Relaxed crystal structures

Ba2Sr2P2O (I4/mmm), relaxed in r2SCAN+rVV10:
{"group": "I4/mmm", "cell": {"a": 4.855, "c": 16.71}, "sites": [["Ba", "4e", 0, 0, 0.1734], ["Sr", "4c", 0, 0.5, 0], ["P", "4e", 0, 0, 0.3697], ["O", "2a", 0, 0, 0]]}

BPO4 (I-4), relaxed in r2SCAN+rVV10:
{"group": "I-4", "cell": {"a": 4.306, "c": 6.655}, "sites": [["P", "2a", 0, 0, 0], ["B", "2c", 0, 0.5, 0.25], ["O", "8g", 0.1449, 0.2589, 0.1269]]}

GaPO4 (I-4), relaxed in r2SCAN+rVV10:
{"group": "I-4", "cell": {"a": 4.819, "c": 7.406}, "sites": [["P", "2a", 0, 0, 0], ["Ga", "2c", 0, 0.5, 0.25], ["O", "8g", 0.1471, 0.2198, 0.1156]]}

TaO(PO4) (P4/n), relaxed in r2SCAN+rVV10:
{"group": "P4/n", "origin": 2, "cell": {"a": 6.398, "c": 3.974}, "sites": [["Ta", "2c", 0.25, 0.25, 0.2305], ["P", "2b", 0.25, 0.75, 0.5], ["O", "2c", 0.25, 0.25, 0.7743], ["O", "8g", 0.2819, 0.5565, 0.2806]]}

LuZnPO (R-3m), relaxed in r2SCAN+rVV10:
{"group": "R-3m", "cell": {"a": 3.808, "c": 29.736}, "sites": [["Lu", "6c", 0, 0, 0.3793], ["Zn", "6c", 0, 0, 0.196], ["P", "6c", 0, 0, 0.1107], ["O", "6c", 0, 0, 0.3055]]}

ScPO4 (I41/amd), relaxed in r2SCAN+rVV10:
{"group": "I4_1/amd", "origin": 2, "cell": {"a": 6.565, "c": 5.79}, "sites": [["Sc", "4a", 0, 0.75, 0.125], ["P", "4b", 0, 0.25, 0.375], ["O", "16h", 0, 0.0692, 0.2066]]}

BPO4 (P3121), relaxed in r2SCAN+rVV10:
{"group": "P3_121", "cell": {"a": 4.448, "c": 9.91}, "sites": [["B", "3a", 0.4637, 0, "1/3"], ["P", "3b", 0.4631, 0, "5/6"], ["O", "6c", 0.1306, 0.7255, 0.2828], ["O", "6c", 0.1177, 0.7142, 0.7778]]}

LuHfPO2 (P3m1), relaxed in r2SCAN+rVV10:
{"group": "P3m1", "cell": {"a": 3.644, "c": 6.336}, "sites": [["P", "1a", 0, 0, 0], ["Hf", "1b", "1/3", "2/3", 0.2587], ["Lu", "1c", "2/3", "1/3", 0.711], ["O", "1b", "1/3", "2/3", 0.5947], ["O", "1c", "2/3", "1/3", 0.3509]]}
